Relaxed structures from a DFT study of Si on Ga's site at the threading screw (c-type) dislocation in GaN (P63mc)

They can include metastable forms and reference structures, such as a clean host or a free molecule. Learned potentials proposed many of the starting structures, and made any amorphous part.

The defect in the dipole's cell (Ga335N336Si, charge -1), relaxed in r2SCAN:
672
Lattice="17.5781 -19.2567 2.5678 20.6375 19.2567 -2.5087 0 0 10.3674" pbc="T T T"
N 15.382 13.293 -1.409
N 16.966 10.528 -1.345
N 23.311 10.567 -1.297
N 24.896 13.335 -1.288
N 20.141 10.546 -1.244
N 18.554 13.301 -1.2
N 21.726 13.322 -1.164
N 20.125 16.077 -0.962
N 23.297 16.094 -0.994
Ga 13.747 8.698 -0.922
Ga 26.501 8.754 -0.865
Ga 15.345 11.451 -0.811
Ga 15.341 5.947 -0.659
Ga 16.938 8.7 -0.686
Ga 23.318 8.735 -0.655
Ga 24.919 11.486 -0.723
Ga 24.889 6.003 -0.65
Ga 20.131 8.714 -0.594
Ga 18.536 11.453 -0.624
Ga 21.728 11.471 -0.595
Ga 16.938 14.2 -0.59
Ga 18.537 5.96 -0.506
Ga 21.723 5.976 -0.501
Ga 20.128 14.211 -0.469
Ga 23.32 14.225 -0.51
N 4.252 3.242 -0.254
Ga 16.955 3.21 -0.324
Ga 20.147 3.222 -0.272
Ga 23.329 3.242 -0.334
Ga 18.519 16.952 -0.263
Ga 21.703 16.965 -0.233
Ga 12.2 0.461 0.022
Ga 15.388 0.465 -0.005
Ga 18.574 0.468 0.008
Ga 21.75 0.482 0.018
Ga 24.903 0.52 -0.003
N 32.929 3.24 0.049
N 7.495 3.231 0.058
N 9.265 0.389 0.235
Ga 2.633 2.288 0.226
Ga 31.256 2.238 0.296
Ga 23.393 -2.259 0.381
Ga 34.501 2.238 0.369
Ga 5.827 2.287 0.352
N 28.254 -3.168 0.466
Ga 13.828 -2.285 0.485
N 9.049 5.949 0.501
N 31.216 5.964 0.499
Ga 26.578 -2.229 0.606
N 29.466 3.311 0.677
N 10.617 8.701 0.691
Ga 24.988 -5.009 0.777
N 8.951 -3.144 0.781
N 10.738 3.213 0.808
N 29.65 8.737 0.76
N 7.431 -5.919 0.928
Ga 12.245 -5.024 0.914
Ga 10.637 -2.243 0.942
Ga 9.049 2.386 0.872
Ga 7.39 5.032 0.871
Ga 32.876 5.016 0.859
N 12.219 5.942 0.97
N 28.037 6.003 0.989
N 13.79 8.692 1.034
Ga 26.569 -7.778 1.073
N 31.381 -3.171 1.116
Ga 8.983 7.779 1.146
N 26.472 8.749 1.09
N 15.39 11.432 1.142
Ga 10.649 -7.77 1.153
Ga 28.157 -4.994 1.172
N 24.895 11.504 1.232
N 5.817 -3.161 1.318
N 15.369 5.916 1.298
N 24.888 5.966 1.304
N 16.962 8.68 1.268
N 23.306 8.725 1.299
N 18.556 11.451 1.328
Ga 29.74 -7.788 1.435
Ga 9.065 -4.982 1.37
N 13.8 3.134 1.439
N 26.476 3.187 1.37
Ga 10.579 5.023 1.39
Ga 29.696 5.062 1.391
N 18.549 5.929 1.449
N 20.136 8.701 1.359
N 21.724 11.479 1.358
N 16.985 14.202 1.361
N 23.31 14.254 1.445
Ga 7.475 -7.764 1.511
N 34.535 -3.188 1.492
Ga 29.74 -2.199 1.5
N 21.724 5.947 1.453
Ga 12.16 7.785 1.533
N 20.142 14.231 1.484
N 16.973 3.162 1.633
N 23.33 3.185 1.624
Ga 28.101 7.829 1.587
Ga 13.754 10.534 1.637
Ga 31.33 -5.031 1.662
N 7.165 -0.37 1.666
N 28.248 0.396 1.711
N 20.154 3.176 1.684
Ga 26.517 10.578 1.733
N 18.556 16.987 1.69
N 21.718 17.001 1.721
Ga 5.876 -5.027 1.79
N 1.029 -0.411 1.844
N 4.167 -0.389 1.804
N 32.902 -0.392 1.767
Ga 15.344 7.779 1.836
Ga 15.369 13.253 1.823
Ga 7.398 -2.251 1.893
N 36.077 -0.421 1.893
Ga 28.138 2.344 1.887
Ga 13.749 5.025 1.868
Ga 26.517 5.068 1.854
Ga 24.923 7.818 1.869
Ga 16.949 10.523 1.885
Ga 23.33 10.563 1.934
Ga 24.927 13.324 1.942
N 29.539 -0.272 2.008
N 12.253 0.289 1.978
N 15.416 0.392 1.951
N 18.592 0.416 1.964
N 21.779 0.425 1.976
N 24.983 0.421 1.96
Ga 18.542 7.787 1.998
Ga 21.735 7.803 2.01
Ga 20.14 10.541 1.987
Ga 18.548 13.276 2.029
Ga 32.911 -2.293 2.105
Ga 12.229 2.218 2.055
Ga 16.948 5.038 2.099
Ga 23.332 5.06 2.099
Ga 21.733 13.302 2.066
N 18.62 -16.022 2.243
Ga 4.249 -2.277 2.187
N 2.62 2.352 2.183
Ga 20.143 5.048 2.169
Ga 23.321 16.06 2.234
N 15.425 -16.032 2.288
N 17.019 -2.338 2.281
N 20.212 -2.326 2.263
N 23.417 -2.32 2.34
Ga 8.807 0.345 2.31
Ga 15.382 2.286 2.319
Ga 24.943 2.321 2.299
N 34.463 2.326 2.328
N 5.805 2.381 2.302
Ga 20.128 16.041 2.268
N 13.84 -2.362 2.437
Ga 18.566 2.298 2.4
Ga 21.755 2.309 2.402
N 16.996 -13.291 2.5
N 20.209 -13.284 2.508
N 18.615 -5.071 2.486
N 21.814 -5.061 2.533
Ga 31.379 0.583 2.509
N 31.196 2.463 2.529
N 13.788 -13.281 2.648
N 18.604 -10.55 2.606
N 17.009 -7.813 2.632
N 20.212 -7.807 2.616
N 15.42 -5.082 2.588
N 26.652 -2.329 2.582
Ga 2.599 0.462 2.584
Ga 5.716 0.475 2.584
N 23.422 -13.288 2.689
N 15.399 -10.551 2.686
N 21.812 -10.545 2.682
N 25.013 -5.045 2.733
Ga 17.01 -0.455 2.702
Ga 20.19 -0.445 2.705
Ga 23.383 -0.429 2.732
Ga 34.475 0.428 2.653
Ga 37.651 0.45 2.65
Ga 17.024 -16.978 2.788
N 13.81 -7.817 2.801
N 23.413 -7.798 2.752
Ga 13.848 -0.46 2.755
Ga 26.597 -0.415 2.751
N 8.963 2.271 2.829
N 7.42 5.06 2.825
N 32.842 5.101 2.804
N 25.014 -10.55 2.913
N 12.192 -10.538 2.921
N 12.234 -5.09 2.867
N 10.683 -2.421 2.902
N 26.601 -7.798 3.03
Ga 18.621 -3.202 2.98
Ga 21.811 -3.187 3.014
Ga 4.198 3.212 2.973
Ga 15.406 -14.239 3.116
Ga 18.6 -14.224 3.055
Ga 21.788 -14.22 3.144
N 10.609 -7.769 3.11
N 28.202 -5.064 3.13
Ga 15.447 -3.212 3.07
Ga 10.718 -0.535 3.109
Ga 32.851 3.189 3.141
N 9.029 7.766 3.105
Ga 17.009 -11.477 3.236
Ga 20.197 -11.467 3.238
Ga 17.029 -5.963 3.206
Ga 20.212 -5.952 3.182
Ga 25.014 -3.158 3.183
Ga 15.429 -8.724 3.345
Ga 18.612 -8.715 3.257
Ga 21.798 -8.706 3.321
Ga 23.397 -5.938 3.307
N 9.013 -4.989 3.331
Ga 7.374 3.18 3.27
N 29.638 5.036 3.335
Ga 13.824 -11.475 3.391
Ga 23.381 -11.467 3.4
N 29.784 -7.804 3.391
Ga 13.854 -5.977 3.389
Ga 12.305 -3.241 3.369
N 29.927 -2.483 3.442
N 10.625 4.97 3.352
Ga 24.976 -8.709 3.533
N 7.432 -7.749 3.469
N 12.202 7.749 3.491
N 28.067 7.802 3.54
Ga 12.237 -8.709 3.579
Ga 26.563 -5.947 3.597
N 31.416 -5.097 3.61
N 13.789 10.521 3.593
Ga 10.646 -11.471 3.698
Ga 10.657 -5.934 3.735
N 5.846 -4.977 3.748
Ga 28.203 -3.229 3.694
Ga 8.976 5.925 3.725
Ga 31.294 5.946 3.729
N 26.488 10.569 3.687
N 28.005 2.29 3.842
N 13.794 4.983 3.825
N 26.466 5.052 3.805
N 15.375 7.758 3.792
N 24.895 7.807 3.821
N 16.968 10.525 3.839
N 15.382 13.286 3.775
Ga 9.063 -8.691 3.918
Ga 28.149 -8.713 3.862
N 7.432 -2.17 3.851
Ga 29.717 3.192 3.937
Ga 10.571 8.699 3.918
N 20.145 10.541 3.94
N 23.315 10.562 3.888
N 24.899 13.33 3.897
Ga 29.751 -5.968 4.017
Ga 9.081 -3.164 3.986
N 33.006 -2.304 4.046
N 12.242 2.176 4
Ga 10.564 3.137 4
N 18.553 7.773 3.951
N 21.727 7.79 3.962
Ga 29.704 8.722 3.988
N 18.562 13.289 3.982
N 21.728 13.319 4.02
N 4.258 -2.231 4.143
Ga 29.764 -0.675 4.051
N 16.966 5.008 4.053
N 20.141 5.024 4.122
N 23.308 5.039 4.051
Ga 7.479 -5.927 4.155
Ga 12.152 5.93 4.197
Ga 28.119 5.969 4.202
N 20.125 16.077 4.223
N 23.297 16.093 4.19
N 15.384 2.245 4.273
N 24.892 2.289 4.25
Ga 13.748 8.696 4.262
Ga 26.52 8.732 4.319
Ga 31.393 -3.302 4.361
N 31.374 0.342 4.425
N 18.563 2.263 4.355
N 21.736 2.276 4.356
Ga 15.346 11.447 4.373
Ga 5.896 -3.173 4.543
N 2.647 0.502 4.536
N 5.85 0.537 4.517
Ga 15.343 5.946 4.525
Ga 24.925 5.989 4.529
Ga 16.94 8.697 4.498
Ga 23.328 8.728 4.529
Ga 24.924 11.479 4.46
N 34.504 0.475 4.602
N 37.678 0.49 4.604
Ga 26.532 3.258 4.602
Ga 20.136 8.71 4.589
Ga 18.541 11.446 4.559
Ga 21.731 11.468 4.588
Ga 16.948 14.183 4.592
N 17.009 -16.918 4.747
Ga 34.533 -3.249 4.716
N 13.779 -0.509 4.712
N 16.981 -0.492 4.657
N 20.165 -0.482 4.66
N 23.325 -0.475 4.684
N 26.421 -0.473 4.707
Ga 13.743 3.198 4.661
Ga 18.541 5.959 4.678
Ga 21.735 5.974 4.682
Ga 20.129 14.209 4.714
Ga 23.322 14.223 4.674
N 18.605 -3.227 4.935
Ga 7.505 -0.402 4.904
Ga 28.042 0.514 4.934
N 4.246 3.241 4.931
Ga 16.956 3.21 4.86
Ga 20.15 3.222 4.912
Ga 23.337 3.243 4.852
Ga 18.514 16.953 4.915
Ga 21.703 16.966 4.949
N 18.601 -14.175 5.011
N 15.396 -3.233 5.027
N 21.812 -3.22 4.971
Ga 32.913 -0.55 5.037
Ga 4.255 -0.447 5.037
N 15.399 -14.186 5.075
N 21.799 -14.165 5.098
N 20.216 -5.963 5.137
N 25.025 -3.211 5.144
Ga 1.053 -0.46 5.072
Ga 36.082 -0.475 5.124
N 10.466 -0.405 5.09
N 32.814 3.22 5.098
N 17.003 -11.445 5.191
N 20.207 -11.438 5.192
N 18.61 -8.704 5.211
N 17.008 -5.968 5.161
Ga 12.199 0.461 5.206
Ga 15.388 0.465 5.178
Ga 18.574 0.469 5.192
Ga 21.748 0.483 5.202
Ga 24.898 0.516 5.179
N 7.493 3.23 5.242
N 13.802 -11.442 5.347
N 15.405 -8.706 5.3
N 21.816 -8.703 5.275
N 13.798 -5.964 5.346
N 23.425 -5.96 5.264
N 12.17 -3.206 5.333
N 23.409 -11.448 5.355
N 9.264 0.389 5.419
Ga 2.625 2.288 5.411
Ga 15.408 -16.072 5.528
Ga 18.595 -16.054 5.473
N 12.198 -8.702 5.536
N 25.017 -8.716 5.491
Ga 17.012 -2.285 5.51
Ga 20.202 -2.278 5.491
Ga 5.823 2.288 5.536
Ga 34.427 2.261 5.538
N 26.623 -5.956 5.557
Ga 23.393 -2.26 5.565
Ga 17.001 -13.31 5.728
Ga 20.187 -13.298 5.737
N 10.603 -11.459 5.657
N 10.593 -5.933 5.695
Ga 18.614 -5.036 5.716
N 28.254 -3.171 5.65
Ga 13.828 -2.284 5.669
Ga 31.397 1.992 5.724
N 9.049 5.949 5.684
N 31.214 5.964 5.691
Ga 18.602 -10.548 5.836
N 28.196 -8.731 5.819
Ga 20.205 -7.788 5.846
Ga 15.428 -5.041 5.818
Ga 21.803 -5.027 5.761
Ga 26.578 -2.231 5.791
Ga 13.826 -13.31 5.883
Ga 23.373 -13.301 5.915
Ga 15.419 -10.552 5.917
Ga 21.79 -10.542 5.911
N 9.019 -8.696 5.874
Ga 17.018 -7.794 5.863
N 29.732 3.154 5.923
N 10.617 8.702 5.875
N 29.654 8.733 5.943
Ga 13.832 -7.795 6.032
Ga 23.392 -7.782 5.981
N 29.791 -5.963 5.974
Ga 24.987 -5.011 5.961
N 8.95 -3.144 5.965
N 10.737 3.213 5.992
Ga 32.85 4.978 6.012
Ga 24.977 -10.552 6.141
Ga 12.236 -10.549 6.148
N 7.432 -5.923 6.112
Ga 12.246 -5.024 6.098
Ga 10.636 -2.244 6.126
Ga 9.048 2.386 6.056
Ga 7.389 5.032 6.055
N 12.219 5.941 6.154
N 28.086 5.95 6.159
N 13.79 8.692 6.218
Ga 10.651 -7.771 6.336
Ga 26.57 -7.779 6.257
N 31.379 -3.183 6.294
Ga 8.983 7.779 6.33
N 26.486 8.73 6.272
N 15.391 11.431 6.326
Ga 28.159 -4.992 6.357
N 24.9 11.496 6.415
N 5.816 -3.162 6.502
N 15.37 5.915 6.482
N 24.908 5.956 6.483
N 16.963 8.679 6.452
N 20.139 8.698 6.543
N 23.313 8.72 6.482
N 18.558 11.447 6.512
N 21.727 11.475 6.541
N 16.991 14.193 6.546
Ga 29.739 -7.791 6.619
Ga 9.065 -4.984 6.554
N 13.801 3.134 6.623
N 26.543 3.173 6.555
Ga 10.579 5.023 6.573
Ga 29.726 4.969 6.552
N 18.552 5.927 6.633
N 21.732 5.944 6.636
N 23.313 14.251 6.628
Ga 7.478 -7.768 6.695
N 34.55 -3.221 6.668
Ga 29.753 -2.184 6.694
Ga 12.16 7.785 6.716
N 20.145 14.226 6.667
Ga 31.329 -5.037 6.843
N 7.164 -0.37 6.849
N 16.975 3.162 6.817
N 23.348 3.184 6.809
Ga 28.116 7.797 6.753
Ga 13.755 10.534 6.821
N 28.223 0.389 6.916
N 20.16 3.176 6.869
Ga 26.523 10.566 6.912
N 18.565 16.979 6.87
N 21.723 16.998 6.903
Ga 5.877 -5.029 6.973
N 32.931 -0.484 6.982
N 1.027 -0.409 7.027
N 4.166 -0.389 6.987
Ga 28.249 2.334 7.049
Ga 26.538 5.051 7.034
Ga 15.344 7.779 7.02
Ga 24.93 7.81 7.05
Ga 15.371 13.253 7.006
Ga 7.398 -2.251 7.076
N 36.078 -0.413 7.079
N 15.417 0.392 7.135
N 18.593 0.416 7.148
N 24.979 0.419 7.141
Ga 13.749 5.025 7.051
Ga 16.95 10.522 7.069
Ga 23.334 10.559 7.117
Ga 24.93 13.319 7.124
N 29.501 -0.278 7.219
N 12.253 0.288 7.162
N 21.78 0.425 7.159
Ga 12.23 2.218 7.239
Ga 18.543 7.786 7.181
Ga 21.739 7.801 7.193
Ga 20.143 10.539 7.171
Ga 18.552 13.271 7.214
Ga 21.737 13.299 7.249
Ga 32.932 -2.334 7.299
Ga 16.949 5.038 7.282
Ga 23.343 5.059 7.281
N 18.606 -16.025 7.43
Ga 4.249 -2.278 7.37
N 20.212 -2.326 7.447
N 2.609 2.354 7.367
Ga 20.147 5.048 7.352
Ga 20.135 16.036 7.449
Ga 23.326 16.057 7.416
N 15.392 -16.035 7.488
N 17.02 -2.338 7.465
N 23.417 -2.318 7.525
Ga 8.806 0.345 7.493
Ga 15.383 2.286 7.503
Ga 24.973 2.319 7.466
N 5.8 2.381 7.485
N 34.345 2.357 7.516
N 13.84 -2.362 7.621
Ga 18.57 2.298 7.584
Ga 21.765 2.309 7.585
N 16.991 -13.293 7.684
N 20.206 -13.285 7.692
N 18.615 -5.072 7.67
N 21.814 -5.061 7.716
Ga 31.376 0.777 7.676
N 13.776 -13.298 7.841
N 18.602 -10.551 7.79
N 17.008 -7.815 7.817
N 20.211 -7.807 7.8
N 15.42 -5.082 7.772
N 26.653 -2.328 7.771
Ga 34.446 0.425 7.81
Ga 2.597 0.463 7.767
Ga 5.715 0.475 7.768
Ga 37.647 0.45 7.836
N 23.421 -13.289 7.873
N 15.395 -10.557 7.872
N 21.812 -10.546 7.866
N 23.413 -7.798 7.936
N 25.014 -5.045 7.917
Ga 13.848 -0.461 7.939
Ga 17.01 -0.455 7.886
Ga 20.191 -0.445 7.889
Ga 23.384 -0.427 7.915
Ga 26.593 -0.413 7.926
Ga 17.003 -16.98 7.978
N 13.809 -7.819 7.986
N 8.961 2.271 8.012
N 7.418 5.061 8.009
N 32.792 5.101 7.978
N 12.19 -10.541 8.106
N 25.014 -10.55 8.097
N 12.234 -5.091 8.05
N 10.683 -2.421 8.086
Ga 18.596 -14.225 8.239
N 26.602 -7.796 8.214
Ga 18.621 -3.202 8.164
Ga 21.811 -3.187 8.197
Ga 4.192 3.212 8.156
Ga 15.401 -14.239 8.306
Ga 21.786 -14.22 8.328
N 10.609 -7.771 8.294
N 28.206 -5.056 8.316
Ga 15.447 -3.213 8.254
Ga 10.718 -0.535 8.293
N 9.029 7.766 8.288
Ga 17.007 -11.479 8.421
Ga 20.196 -11.468 8.422
Ga 18.612 -8.716 8.441
Ga 17.029 -5.965 8.39
Ga 20.212 -5.952 8.366
Ga 25.015 -3.158 8.365
Ga 15.427 -8.728 8.529
Ga 21.798 -8.706 8.505
Ga 23.398 -5.938 8.491
N 9.013 -4.99 8.515
Ga 7.372 3.18 8.454
Ga 32.735 3.249 8.469
N 10.624 4.97 8.535
Ga 13.816 -11.484 8.576
Ga 23.381 -11.466 8.584
N 29.784 -7.803 8.576
Ga 13.854 -5.979 8.573
Ga 12.305 -3.241 8.553
N 29.941 -2.468 8.641
N 29.484 5.035 8.58
Ga 24.976 -8.708 8.717
N 7.434 -7.752 8.652
N 30.88 2.73 8.716
N 12.201 7.75 8.675
N 28.041 7.834 8.711
Ga 12.235 -8.713 8.764
Ga 26.566 -5.943 8.78
N 31.418 -5.096 8.794
N 13.789 10.524 8.777
Ga 10.644 -11.48 8.887
Ga 10.657 -5.935 8.918
N 5.848 -4.979 8.931
Ga 28.213 -3.217 8.873
Ga 8.975 5.926 8.908
Ga 31.225 5.926 8.916
N 26.481 10.583 8.868
Ga 28.15 -8.712 9.045
N 7.433 -2.171 9.034
N 28.04 2.435 9
N 13.793 4.983 9.009
N 26.415 5.07 8.99
N 15.374 7.759 8.976
N 24.883 7.817 9.005
Ga 9.063 -8.696 9.101
N 18.551 7.774 9.135
N 21.721 7.793 9.146
Ga 10.57 8.7 9.102
Ga 29.753 -5.966 9.2
Ga 9.082 -3.165 9.169
N 33.023 -2.33 9.247
Ga 29.81 -0.636 9.199
N 12.241 2.176 9.184
Ga 10.563 3.137 9.184
N 16.964 5.008 9.237
N 23.29 5.039 9.234
Ga 29.689 8.728 9.172
Ga 7.479 -5.929 9.339
N 4.26 -2.232 9.326
Si 29.461 3.4 9.293
N 20.134 5.023 9.305
N 24.883 2.285 9.421
Ga 12.151 5.931 9.381
Ga 28.023 6.039 9.41
Ga 31.398 -3.301 9.549
N 15.383 2.245 9.457
N 18.561 2.262 9.538
N 21.732 2.274 9.538
N 31.423 0.358 9.642
Ga 5.898 -3.175 9.726
N 2.654 0.502 9.72
N 5.854 0.536 9.7
N 16.981 -0.492 9.841
N 20.166 -0.482 9.843
N 34.539 0.475 9.769
N 37.692 0.488 9.789
Ga 13.743 3.198 9.845
Ga 26.485 3.282 9.783
N 16.978 -16.916 9.935
Ga 34.548 -3.261 9.904
N 13.779 -0.509 9.895
N 23.331 -0.473 9.869
N 26.437 -0.452 9.887
N 18.605 -3.227 10.119
Ga 7.507 -0.403 10.088
Ga 28.071 0.506 10.117
N 18.591 -14.175 10.194
N 15.396 -3.234 10.211
N 21.812 -3.219 10.155
Ga 32.952 -0.553 10.168
Ga 4.26 -0.449 10.221
N 15.378 -14.185 10.262
N 21.795 -14.165 10.282
N 17.007 -5.969 10.345
N 20.216 -5.963 10.321
N 25.027 -3.207 10.326
Ga 1.063 -0.464 10.256
Ga 36.1 -0.484 10.299
N 10.467 -0.405 10.273
N 16.996 -11.448 10.375
N 20.204 -11.439 10.375
N 18.608 -8.706 10.394
N 23.425 -5.959 10.448
N 13.789 -11.445 10.53
N 23.408 -11.448 10.538
N 15.401 -8.709 10.484
N 21.816 -8.703 10.459
N 13.796 -5.967 10.53
N 12.17 -3.206 10.516
Ga 15.355 -16.076 10.702
Ga 18.578 -16.054 10.655
N 12.191 -8.71 10.721
N 25.017 -8.716 10.674
N 26.623 -5.955 10.74
Ga 17.012 -2.286 10.694
Ga 20.202 -2.279 10.674
N 10.576 -11.475 10.847
Ga 16.989 -13.314 10.913
Ga 20.182 -13.299 10.92
N 10.592 -5.934 10.878
Ga 18.614 -5.037 10.9
Ga 21.803 -5.026 10.945
Ga 18.598 -10.55 11.019
N 28.197 -8.729 11.003
Ga 17.016 -7.796 11.046
Ga 20.203 -7.789 11.03
Ga 15.427 -5.042 11.002
Ga 13.798 -13.312 11.059
Ga 23.37 -13.302 11.099
Ga 15.411 -10.556 11.1
Ga 21.788 -10.543 11.094
N 9.016 -8.692 11.058
Ga 13.828 -7.8 11.215
Ga 23.392 -7.782 11.164
N 29.793 -5.957 11.158
Ga 12.22 -10.56 11.332
Ga 24.976 -10.551 11.324
